Relaxed structures from a DFT study of a Si vacancy near the interface of SiO2 on the polar faces of 4H-SiC

They can include metastable forms and reference structures, such as a clean host or a free molecule. Learned potentials proposed many of the starting structures, and made any amorphous part.

A periodic cell (C91H8O63Si119, charge +2), relaxed in r2SCAN:
281
Lattice="11.0972 0 0 -0.4268 11.089 0 -0.8096 0.6209 25.9901" pbc="T T T"
C 4.059 4.633 0.493
C 4.928 1.635 0.638
C 3.17 7.622 0.616
C 7.959 1.038 0.724
C 0.97 5.298 0.714
C 6.158 6.86 0.687
C 8.276 9.023 0.692
C 2.315 10.557 0.745
C 10.849 0.108 0.753
C 1.884 2.379 0.75
C 10.011 3.047 0.775
C 7.032 3.886 0.765
C 9.182 6.062 0.803
C 0.18 8.285 0.791
C 5.301 9.814 0.77
Si 2.751 5.85 1.148
Si 3.623 2.897 1.217
Si 7.033 10.319 1.247
Si 6.593 2.172 1.33
Si 5.737 5.127 1.272
Si 7.853 7.317 1.333
Si 4.876 8.082 1.311
Si 1.893 8.815 1.321
Si 4.031 11.042 1.341
Si 1.457 0.658 1.362
Si 0.603 3.576 1.367
Si 8.736 4.312 1.373
Si -0.227 6.581 1.418
Si 9.981 9.496 1.36
Si 9.632 1.361 1.48
C 2.746 5.838 3.113
C 6.593 2.148 3.227
C 3.617 2.896 3.156
C 5.728 5.106 3.181
C 7.876 7.314 3.222
C 4.877 8.069 3.203
C 1.9 8.801 3.218
C 7.033 10.31 3.178
C 4.033 11.035 3.228
C 1.466 0.665 3.252
C 9.6 1.385 3.323
C 0.616 3.606 3.255
C 8.734 4.352 3.254
C -0.224 6.568 3.28
C 9.998 9.518 3.252
Si 6.17 0.427 3.839
Si 3.182 1.176 3.837
Si 5.308 3.383 3.823
Si 2.337 4.122 3.804
Si 7.436 5.59 3.833
Si 4.445 6.333 3.792
Si 1.494 7.068 3.83
Si 6.594 8.57 3.805
Si 3.601 9.306 3.833
Si 0.207 1.893 3.906
Si 8.296 2.629 3.875
Si 10.443 4.84 3.876
Si 9.58 7.8 3.87
Si 0.616 10.023 3.861
Si 8.724 10.748 3.881
C 6.168 0.415 5.747
C 5.311 3.377 5.739
C 2.34 4.12 5.732
C 7.439 5.593 5.739
C 4.449 6.335 5.705
C 1.489 7.069 5.741
C 6.593 8.565 5.714
C 3.601 9.304 5.736
C 3.182 1.169 5.755
C 0.197 1.895 5.793
C 8.294 2.63 5.767
C 10.439 4.847 5.767
C 9.582 7.804 5.766
C 0.619 10.027 5.769
C 8.723 10.753 5.777
Si 5.726 5.109 6.334
Si 7.862 7.325 6.337
Si 4.882 8.063 6.297
Si 1.478 0.667 6.389
Si 9.575 1.395 6.378
Si 6.585 2.137 6.366
Si 3.611 2.888 6.372
Si 0.635 3.627 6.372
Si 8.725 4.359 6.361
Si 2.76 5.84 6.355
Si -0.221 6.574 6.36
Si 1.906 8.795 6.361
Si 10.01 9.528 6.386
Si 7.013 10.275 6.37
Si 4.035 11.022 6.362
C 5.72 5.115 8.243
C 7.855 7.336 8.237
C 4.884 8.062 8.187
C 1.476 0.67 8.291
C 9.57 1.391 8.265
C 6.578 2.13 8.266
C 3.613 2.878 8.287
C 0.641 3.631 8.265
C 8.725 4.36 8.253
C 2.759 5.841 8.28
C -0.22 6.582 8.253
C 1.911 8.795 8.277
C 10.015 9.533 8.285
C 7.011 10.275 8.29
C 4.035 11.012 8.287
Si 6.989 3.864 8.836
Si 9.152 6.115 8.826
Si 6.145 6.846 8.811
Si 3.208 7.569 8.836
Si 5.303 9.757 8.845
Si 7.865 0.917 8.915
Si 4.885 1.643 8.934
Si 1.905 2.402 8.919
Si 10.033 3.109 8.851
Si 4.029 4.598 8.905
Si 1.049 5.352 8.907
Si 0.203 8.297 8.896
Si 8.303 9.048 8.893
Si 2.325 10.526 8.902
Si -0.668 11.268 8.904
C 10.038 3.104 10.723
C 6.956 3.892 10.7
C 9.112 6.145 10.688
C 7.836 0.893 10.841
C 1.902 2.413 10.834
C 4.031 4.584 10.824
C 1.073 5.382 10.831
C 5.982 7.004 10.797
C 3.431 7.633 10.83
C 0.246 8.291 10.801
C 8.318 9.051 10.799
C 5.249 9.528 10.845
C 2.316 10.533 10.8
C -0.673 11.278 10.804
C 4.886 1.593 10.878
C 4.891 8.051 10.967
Si 8.715 4.367 11.115
Si 1.461 0.685 11.41
Si 5.716 5.145 11.385
Si -0.269 6.577 11.405
Si 7.823 7.351 11.388
Si 1.968 8.815 11.411
Si 10.041 9.546 11.399
Si 6.998 10.21 11.443
Si 9.57 1.417 11.461
Si 6.588 2.171 11.462
Si 3.598 2.87 11.502
Si 0.609 3.637 11.463
Si 2.826 5.865 11.451
Si 4.007 10.919 11.473
C 8.735 4.34 12.841
C 1.475 0.682 13.269
C 5.811 5.142 13.274
C -0.301 6.542 13.311
C 7.856 7.273 13.296
C 1.903 8.789 13.3
C 10.015 9.555 13.274
C 6.97 10.241 13.345
C 9.57 1.445 13.448
C 6.608 2.195 13.399
C 0.572 3.641 13.42
C 2.818 5.916 13.366
C 4.029 10.947 13.41
C 3.587 2.923 13.471
Si 7.641 5.433 13.821
Si 8.351 2.883 13.906
Si 10.191 4.795 13.872
Si 1.407 7.076 13.917
Si 9.583 7.825 13.87
Si 0.608 10.063 13.899
Si 6.164 0.442 13.995
Si 3.15 1.152 13.978
Si 0.223 1.881 14.011
Si 5.338 3.441 13.983
Si 4.584 6.352 13.997
Si 8.72 10.766 13.952
Si 2.259 4.21 14.06
Si 6.662 8.503 14.067
Si 3.464 9.296 14.154
C 8.714 4.414 15.172
H 1.267 7.163 15.364
O 9.525 7.945 15.496
O 0.676 10.212 15.541
O 6.042 0.431 15.6
O 2.966 1.001 15.602
O 5.513 3.675 15.602
O 4.811 6.21 15.608
O 8.722 10.51 15.577
O 0.448 1.666 15.663
O 2.004 4.509 15.662
O 6.993 8.551 15.675
O 3.318 8.952 15.725
Si 8.505 9.012 16.194
Si 1.532 0.546 16.253
H 8.692 4.457 16.258
Si 5.195 4.936 16.576
Si 2.387 5.126 17.131
O 2.425 6.746 17.117
Si 6.224 0.743 17.175
H 10.425 1.826 17.151
Si 3.064 8.23 17.209
O 7.457 1.773 17.311
O 3.875 4.578 17.423
O 6.282 5.302 17.694
O 8.789 8.966 17.748
O 4.886 1.451 17.761
O 4.539 8.165 17.83
O 1.23 11.501 17.843
O 6.081 10.388 17.864
O 10.013 1.524 17.969
O 2.066 9.103 18.114
O 1.483 4.553 18.331
Si 8.601 2.152 18.401
O 8.717 3.776 18.509
O 8.955 6.481 18.705
Si 5.586 9.066 18.673
Si 8.405 7.982 18.981
Si 1.464 10.339 18.989
O 6.791 8.067 19.06
Si 4.561 2.213 19.167
O 3 2.603 19.278
Si 5.901 5.037 19.301
O 5.504 3.48 19.408
Si 8.72 5.072 19.493
Si 1.879 3.688 19.672
O 0.043 10.043 19.67
O 8.142 1.447 19.781
H 4.845 5.926 19.774
O 4.85 9.564 19.999
O 0.535 2.968 20.212
O 7.253 5.224 20.164
O 2.502 10.678 20.197
O 4.972 1.164 20.311
O 9.056 8.578 20.314
O 9.835 4.862 20.629
Si 4.056 10.77 20.703
O 2.43 4.66 20.871
Si 10.084 9.703 20.852
Si 8.653 1.173 21.29
Si -0.507 3.593 21.305
O 9.232 10.99 21.328
O 9.51 2.483 21.725
O 1.047 6.707 21.745
O -0.218 9.044 22.095
O 7.337 0.941 22.218
Si 1.65 5.259 22.173
O 4.515 10.666 22.248
O 0.417 4.219 22.5
Si 0.195 7.641 22.759
Si 5.621 11.527 23.084
O 9.963 6.799 23.194
O 2.536 5.53 23.498
O 5.221 1.575 23.842
O 8.829 4.461 24.09
O 1.141 7.908 24.052
O 4.094 3.701 24.21
O 9.766 2.031 24.308
O 5.087 5.985 24.305
O 3.939 8.179 24.259
O 6.682 8.244 24.267
O 2.388 10.113 24.323
O 8.71 10.371 24.323
O 6.162 10.654 24.318
O -0.003 11.233 24.322
O 2.615 1.583 24.358
Si 9.588 5.877 24.46
Si 3.68 5.18 24.593
Si 4.065 2.208 24.742
Si 5.325 7.511 24.804
Si 2.444 8.558 24.753
Si 7.32 9.665 24.826
Si 1.497 11.316 24.888
Si 9.632 11.624 24.873
Si 8.797 3.121 25.032
O 7.446 2.138 25.319
O -0.097 5.656 25.277
O 8.55 6.766 25.347
H 0.992 3.012 25.644
H 6.256 4.493 25.66
H -0.652 8.858 25.685
H 4.458 10.445 25.667

A periodic cell (C91H8O63Si119, charge +2), relaxed in r2SCAN:
281
Lattice="11.0972 0 0 -0.4268 11.089 0 -0.8096 0.6209 25.9901" pbc="T T T"
C 4.061 4.639 0.508
C 4.933 1.638 0.647
C 3.17 7.631 0.625
C 7.96 1.047 0.737
C 0.972 5.308 0.73
C 6.157 6.87 0.702
C 8.277 9.033 0.704
C 10.85 0.117 0.765
C 1.886 2.387 0.763
C 10.012 3.057 0.788
C 7.032 3.897 0.781
C 9.185 6.074 0.816
C 0.183 8.295 0.807
C 5.303 9.822 0.786
C 2.317 10.566 0.758
Si 3.627 2.903 1.226
Si 2.755 5.859 1.163
Si 6.594 2.182 1.341
Si 5.736 5.138 1.289
Si 7.853 7.327 1.346
Si 4.876 8.09 1.325
Si 1.897 8.824 1.336
Si 7.034 10.328 1.26
Si 1.458 0.665 1.374
Si 0.605 3.585 1.378
Si 8.738 4.324 1.385
Si -0.225 6.592 1.434
Si 9.983 9.505 1.373
Si 4.033 11.049 1.354
Si 9.634 1.37 1.49
C 2.751 5.852 3.134
C 6.594 2.161 3.239
C 3.619 2.906 3.168
C 5.726 5.121 3.202
C 7.874 7.326 3.24
C 4.877 8.08 3.222
C 1.905 8.81 3.237
C 7.035 10.319 3.195
C 4.034 11.043 3.244
C 1.468 0.672 3.266
C 9.603 1.395 3.333
C 0.62 3.616 3.267
C 8.735 4.365 3.267
C -0.222 6.579 3.297
C 10.001 9.525 3.267
Si 6.172 0.439 3.847
Si 3.184 1.187 3.847
Si 5.308 3.397 3.837
Si 2.341 4.135 3.817
Si 4.447 6.351 3.82
Si 1.496 7.078 3.85
Si 6.592 8.579 3.827
Si 0.212 1.902 3.915
Si 8.299 2.641 3.882
Si 10.445 4.85 3.888
Si 7.436 5.601 3.851
Si 9.578 7.808 3.889
Si 3.605 9.314 3.856
Si 0.621 10.029 3.879
Si 8.728 10.758 3.89
C 2.344 4.138 5.744
C 4.453 6.361 5.748
C 6.589 8.577 5.745
C 6.171 0.431 5.755
C 3.183 1.182 5.766
C 0.206 1.903 5.8
C 8.299 2.641 5.773
C 5.311 3.396 5.752
C 10.442 4.855 5.777
C 7.437 5.603 5.757
C 1.49 7.079 5.761
C 9.574 7.81 5.788
C 3.606 9.315 5.769
C 0.625 10.028 5.791
C 8.729 10.763 5.785
Si 1.482 0.672 6.4
Si 9.584 1.407 6.378
Si 6.587 2.156 6.366
Si 3.611 2.904 6.38
Si 0.641 3.637 6.379
Si 8.728 4.369 6.369
Si 5.726 5.126 6.366
Si 2.76 5.856 6.389
Si -0.222 6.581 6.374
Si 7.851 7.329 6.372
Si 4.886 8.089 6.356
Si 1.911 8.795 6.398
Si 10.011 9.533 6.399
Si 7.018 10.293 6.369
Si 4.038 11.04 6.365
C 1.483 0.668 8.302
C 9.586 1.404 8.261
C 6.581 2.151 8.261
C 3.608 2.893 8.291
C 0.648 3.638 8.27
C 8.728 4.368 8.258
C 5.712 5.136 8.272
C 2.765 5.859 8.31
C -0.222 6.585 8.263
C 7.83 7.336 8.277
C 4.891 8.11 8.301
C 1.924 8.786 8.32
C 10.011 9.534 8.295
C 7.03 10.309 8.294
C 4.034 11.047 8.297
Si 6.99 3.882 8.836
Si 9.148 6.121 8.837
Si 5.326 9.84 8.835
Si 7.885 0.957 8.902
Si 4.887 1.682 8.929
Si 1.907 2.402 8.927
Si 10.042 3.12 8.853
Si 4.022 4.606 8.925
Si 1.049 5.357 8.917
Si 6.113 6.856 8.926
Si 0.2 8.297 8.91
Si 8.296 9.047 8.898
Si 2.332 10.52 8.913
Si -0.664 11.268 8.907
Si 3.23 7.566 8.955
C 10.048 3.104 10.719
C 6.973 3.882 10.694
C 9.108 6.138 10.691
C 7.874 0.958 10.815
C 1.903 2.394 10.841
C 4.017 4.583 10.842
C 1.044 5.358 10.836
C 0.219 8.282 10.805
C 8.244 9.048 10.792
C 2.377 10.492 10.803
C -0.667 11.262 10.805
C 4.894 1.661 10.863
C 5.958 6.945 10.899
C 3.408 7.567 10.934
Si 8.725 4.362 11.12
Si 1.477 0.66 11.421
Si 5.725 5.058 11.428
Si -0.285 6.563 11.422
Si 7.812 7.311 11.421
Si 10.013 9.537 11.411
Si 7.022 10.334 11.413
Si 9.597 1.431 11.467
Si 6.605 2.19 11.472
Si 3.583 2.879 11.526
Si 0.6 3.615 11.476
Si 2.757 5.793 11.504
Si 1.94 8.778 11.459
Si 4.036 11.039 11.473
C 4.781 7.613 11.608
C 8.726 4.313 12.843
C 4.873 7.955 13.121
C 1.468 0.644 13.268
C 5.802 5.039 13.281
C -0.31 6.513 13.321
C 7.884 7.235 13.281
C 1.846 8.768 13.306
C 9.993 9.533 13.274
C 6.965 10.246 13.274
C 9.569 1.425 13.44
C 6.611 2.154 13.399
C 0.549 3.601 13.424
C 2.757 5.821 13.392
C 4.035 10.927 13.366
C 3.573 2.884 13.484
Si 7.624 5.405 13.822
Si 8.346 2.856 13.909
Si 10.179 4.768 13.879
Si 4.526 6.224 13.92
Si 1.389 7.046 13.929
Si 9.567 7.792 13.867
Si 6.63 8.473 13.872
Si 0.593 10.023 13.906
Si 8.701 10.748 13.921
Si 6.157 0.405 13.977
Si 3.151 1.102 13.966
Si 0.217 1.845 14.008
Si 5.337 3.378 14
Si 3.541 9.15 13.952
Si 2.22 4.154 14.088
C 8.702 4.387 15.173
H 1.228 7.142 15.372
O 4.819 6.193 15.531
O 9.445 7.922 15.486
O 6.874 8.535 15.512
O 0.648 10.186 15.545
O 8.625 10.481 15.538
O 6.035 0.403 15.58
O 2.971 0.944 15.587
O 5.506 3.639 15.614
O 3.435 8.83 15.561
O 0.451 1.643 15.655
O 1.962 4.458 15.687
Si 8.364 8.971 16.119
Si 1.53 0.516 16.241
H 8.677 4.427 16.259
Si 5.191 4.942 16.538
Si 2.382 5.132 17.123
O 2.433 6.749 17.065
Si 3.117 8.225 17.078
Si 6.217 0.706 17.157
H 10.434 1.802 17.163
O 7.444 1.744 17.296
O 3.875 4.593 17.395
O 4.874 1.404 17.747
O 6.276 5.314 17.658
O 8.636 8.923 17.677
O 4.562 8.138 17.769
O 6.084 10.353 17.846
O 1.216 11.51 17.834
O 9.999 1.492 17.965
O 2.143 9.151 17.975
Si 8.587 2.129 18.385
O 1.498 4.586 18.352
O 8.71 3.753 18.486
O 8.936 6.455 18.678
Si 5.573 9.032 18.653
Si 8.361 7.951 18.944
Si 1.493 10.308 18.925
Si 4.558 2.193 19.139
O 6.752 8.021 19.096
O 3.002 2.605 19.256
O 5.513 3.456 19.349
Si 5.892 5.021 19.26
Si 8.708 5.048 19.471
O 0.077 9.954 19.601
Si 1.889 3.69 19.672
H 4.827 5.893 19.746
O 8.125 1.438 19.771
O 4.826 9.543 19.968
O 7.238 5.199 20.137
O 0.54 2.968 20.2
O 9.055 8.568 20.245
O 2.5 10.652 20.16
O 4.959 1.155 20.3
O 9.816 4.839 20.615
Si 4.05 10.755 20.678
Si -0.996 9.672 20.785
O 2.442 4.634 20.893
Si 8.665 1.144 21.266
Si -0.512 3.577 21.291
O 9.263 10.973 21.259
O 9.519 2.453 21.716
O 1.056 6.688 21.753
O -0.222 9.021 22.05
O 7.356 0.899 22.209
Si 1.647 5.237 22.183
O 4.521 10.649 22.224
O 0.403 4.207 22.494
Si 0.201 7.638 22.747
Si 5.622 11.511 23.067
O 9.97 6.803 23.202
O 2.523 5.502 23.52
O 5.217 1.563 23.823
O 1.145 7.926 24.04
O 8.829 4.474 24.107
O 4.13 3.706 24.233
O 9.764 2.042 24.321
O 5.081 5.997 24.316
O 3.94 8.192 24.271
O 6.685 8.247 24.284
O 2.393 10.128 24.338
O 8.71 10.383 24.335
O 6.156 10.653 24.318
O -0.001 11.244 24.335
O 2.619 1.598 24.371
Si 9.594 5.889 24.471
Si 3.682 5.179 24.605
Si 4.08 2.207 24.743
Si 5.323 7.52 24.817
Si 2.443 8.569 24.758
Si 7.319 9.674 24.834
Si 1.499 11.329 24.899
Si 9.632 11.634 24.883
Si 8.795 3.132 25.044
O 7.442 2.15 25.331
O -0.091 5.67 25.292
O 8.561 6.782 25.361
H 0.994 3.017 25.657
H 6.252 4.509 25.676
H -0.647 8.867 25.701
H 4.461 10.453 25.682

A periodic cell (C91H8O63Si119, charge +4), relaxed in r2SCAN:
281
Lattice="11.0972 0 0 -0.4268 11.089 0 -0.8096 0.6209 25.9901" pbc="T T T"
C 4.057 4.611 0.506
C 3.181 7.606 0.618
C 7.976 1.019 0.712
C 4.933 1.612 0.651
C 0.959 5.256 0.688
C 6.176 6.836 0.696
C 8.292 9.008 0.692
C 10.863 0.087 0.754
C 1.893 2.361 0.756
C 10.017 3.016 0.772
C 7.03 3.859 0.768
C 9.216 6.019 0.767
C 0.204 8.272 0.796
C 5.312 9.794 0.777
C 2.328 10.543 0.753
Si 3.627 2.882 1.24
Si 2.768 5.855 1.178
Si 6.583 2.151 1.348
Si 5.734 5.112 1.294
Si 4.883 8.071 1.332
Si 1.916 8.814 1.347
Si 7.031 10.305 1.266
Si 1.464 0.64 1.38
Si 0.595 3.542 1.39
Si 8.735 4.278 1.382
Si 7.849 7.331 1.357
Si 9.987 9.492 1.38
Si 4.034 11.026 1.364
Si 9.64 1.337 1.496
Si -0.214 6.605 1.455
C 2.755 5.821 3.128
C 6.606 2.119 3.233
C 3.626 2.873 3.171
C 5.736 5.084 3.195
C 7.894 7.291 3.23
C 4.89 8.046 3.219
C 1.919 8.785 3.238
C 7.046 10.285 3.19
C 4.045 11.007 3.248
C 1.479 0.646 3.264
C 9.613 1.361 3.331
C 0.628 3.586 3.262
C 8.745 4.331 3.252
C -0.209 6.548 3.287
C 10.014 9.499 3.263
Si 5.314 3.362 3.846
Si 2.349 4.106 3.833
Si 4.457 6.319 3.831
Si 6.596 8.552 3.843
Si 6.175 0.402 3.871
Si 3.192 1.155 3.869
Si 0.218 1.872 3.929
Si 8.305 2.606 3.891
Si 10.451 4.819 3.894
Si 7.444 5.567 3.854
Si 1.514 7.061 3.866
Si 9.589 7.793 3.901
Si 3.619 9.285 3.883
Si 0.632 10.009 3.894
Si 8.731 10.729 3.91
C 5.323 3.353 5.747
C 2.355 4.11 5.75
C 7.455 5.568 5.744
C 4.466 6.316 5.738
C 6.603 8.536 5.744
C 6.177 0.387 5.763
C 3.195 1.145 5.775
C 0.209 1.877 5.803
C 8.305 2.606 5.768
C 10.454 4.829 5.768
C 1.507 7.055 5.758
C 9.597 7.784 5.778
C 3.627 9.271 5.787
C 0.635 10.006 5.791
C 8.726 10.727 5.794
Si 1.49 0.648 6.419
Si 9.587 1.371 6.398
Si 6.597 2.107 6.382
Si 3.622 2.867 6.398
Si 0.65 3.608 6.394
Si 8.744 4.33 6.371
Si 5.746 5.081 6.357
Si 2.775 5.83 6.406
Si -0.2 6.553 6.38
Si 7.879 7.295 6.361
Si 4.908 8.027 6.388
Si 1.923 8.774 6.416
Si 10.023 9.51 6.413
Si 7.015 10.25 6.418
Si 4.049 10.997 6.415
C 8.746 4.33 8.244
C 7.891 7.301 8.248
C 1.479 0.659 8.307
C 9.575 1.369 8.269
C 6.586 2.094 8.261
C 3.623 2.868 8.297
C 0.655 3.62 8.272
C 5.745 5.07 8.254
C 2.781 5.85 8.322
C -0.192 6.565 8.252
C 4.929 8.009 8.317
C 1.929 8.78 8.315
C 10.018 9.514 8.295
C 6.996 10.244 8.326
C 4.041 10.986 8.321
Si 7.018 3.813 8.829
Si 9.195 6.077 8.82
Si 7.871 0.888 8.931
Si 1.914 2.391 8.941
Si 10.052 3.082 8.864
Si 4.04 4.592 8.923
Si 1.071 5.339 8.931
Si 6.219 6.765 8.875
Si 0.21 8.283 8.916
Si 8.302 9.026 8.907
Si 2.325 10.518 8.938
Si -0.665 11.251 8.924
Si 4.89 1.628 8.952
Si 3.236 7.581 8.975
Si 5.284 9.722 8.977
C 10.06 3.073 10.725
C 7.01 3.814 10.673
C 9.18 6.083 10.663
C 7.841 0.875 10.835
C 1.91 2.42 10.844
C 4.062 4.641 10.821
C 1.086 5.37 10.836
C 0.2 8.283 10.805
C 8.252 9.003 10.793
C 2.301 10.538 10.824
C -0.689 11.259 10.812
C 4.881 1.632 10.879
C 3.382 7.678 10.947
C 5.196 9.575 10.943
Si 8.751 4.323 11.121
Si 1.444 0.691 11.439
Si 5.806 5.027 11.367
Si -0.248 6.557 11.427
Si 7.922 7.251 11.365
Si 9.999 9.534 11.424
Si 9.565 1.404 11.485
Si 6.599 2.139 11.48
Si 3.596 2.903 11.53
Si 0.611 3.631 11.488
Si 2.8 5.884 11.51
Si 1.867 8.847 11.474
Si 6.97 10.229 11.481
Si 3.961 11.012 11.534
C 4.561 8.376 11.638
C 8.721 4.34 12.84
C 4.83 8.114 13.133
C 5.804 5.134 13.209
C 7.828 7.265 13.225
C 1.446 0.694 13.285
C -0.322 6.543 13.312
C 1.827 8.821 13.322
C 9.977 9.564 13.282
C 6.986 10.304 13.328
C 6.595 2.198 13.396
C 0.542 3.639 13.425
C 2.747 5.877 13.384
C 3.984 11.009 13.422
C 9.554 1.456 13.454
C 3.562 2.947 13.476
Si 7.615 5.442 13.806
Si 4.51 6.347 13.844
Si 9.546 7.822 13.845
Si 8.332 2.89 13.915
Si 10.17 4.801 13.882
Si 1.376 7.092 13.935
Si 6.601 8.56 13.883
Si 0.569 10.072 13.928
Si 6.14 0.453 13.995
Si 3.126 1.177 14
Si 0.195 1.89 14.024
Si 5.325 3.448 13.961
Si 3.485 9.273 14.04
Si 8.691 10.785 13.96
Si 2.213 4.213 14.082
C 8.683 4.432 15.168
H 1.207 7.177 15.377
O 4.837 6.296 15.456
O 9.401 7.911 15.459
O 6.869 8.55 15.515
O 6.032 0.439 15.593
O 2.926 1.051 15.618
O 5.519 3.753 15.557
O 3.379 8.927 15.626
O 0.639 10.24 15.562
O 8.653 10.493 15.573
O 0.403 1.689 15.671
O 1.936 4.518 15.676
Si 8.358 8.982 16.128
Si 1.497 0.578 16.265
H 8.65 4.485 16.253
Si 5.191 5.054 16.485
Si 2.372 5.189 17.11
O 2.403 6.806 17.065
Si 3.086 8.276 17.127
Si 6.216 0.724 17.171
H 10.405 1.818 17.177
O 7.428 1.778 17.311
O 3.879 4.676 17.337
O 6.27 5.401 17.622
O 8.645 8.923 17.68
O 4.862 1.392 17.764
O 4.542 8.171 17.793
O 6.104 10.366 17.84
O 1.615 0.469 17.855
O 9.982 1.513 17.988
O 2.115 9.189 18.033
O 1.509 4.633 18.35
Si 8.572 2.157 18.398
O 8.701 3.78 18.497
O 8.935 6.48 18.694
Si 5.569 9.064 18.659
Si 8.352 7.971 18.955
Si 1.47 10.367 18.952
Si 4.558 2.23 19.128
O 6.743 8.053 19.113
O 3.001 2.643 19.236
Si 5.874 5.07 19.215
O 5.511 3.499 19.279
Si 8.685 5.075 19.476
O 0.059 10.012 19.635
Si 1.889 3.722 19.655
H 4.799 5.922 19.711
O 8.111 1.469 19.791
O 4.822 9.611 19.963
O 7.207 5.235 20.12
O 0.534 3.014 20.193
O 2.483 10.721 20.182
O 4.952 1.226 20.327
O 9.043 8.594 20.261
O 9.779 4.865 20.641
Si 4.039 10.816 20.67
Si 10.08 9.704 20.797
O 2.446 4.646 20.898
Si 8.66 1.173 21.274
Si -0.524 3.606 21.281
O 9.242 10.992 21.304
O 9.525 2.474 21.735
O 1.069 6.712 21.75
O -0.24 9.045 22.068
O 7.361 0.934 22.243
Si 1.644 5.25 22.169
O 4.503 10.685 22.224
O 0.387 4.241 22.5
Si 0.202 7.659 22.726
Si 5.624 11.508 23.058
O 9.971 6.803 23.183
O 2.507 5.507 23.531
O 5.244 1.537 23.885
O 1.133 7.928 24.044
O 8.827 4.445 24.104
O 4.115 3.684 24.232
O 9.773 2.004 24.315
O 5.09 5.96 24.323
O 3.954 8.163 24.27
O 6.721 8.19 24.3
O 2.428 10.111 24.346
O 8.723 10.341 24.334
O 6.154 10.6 24.291
O 0.013 11.199 24.332
O 2.613 1.582 24.375
Si 9.595 5.857 24.407
Si 3.676 5.159 24.584
Si 4.075 2.186 24.741
Si 2.452 8.547 24.736
Si 5.335 7.486 24.8
Si 7.324 9.645 24.809
Si 1.513 11.302 24.885
Si 9.646 11.593 24.862
Si 8.806 3.091 25.024
O 7.452 2.103 25.331
O -0.109 5.717 25.298
O 8.596 6.751 25.369
H 1.002 2.995 25.65
H 6.248 4.461 25.663
H -0.623 8.841 25.691
H 4.471 10.427 25.673
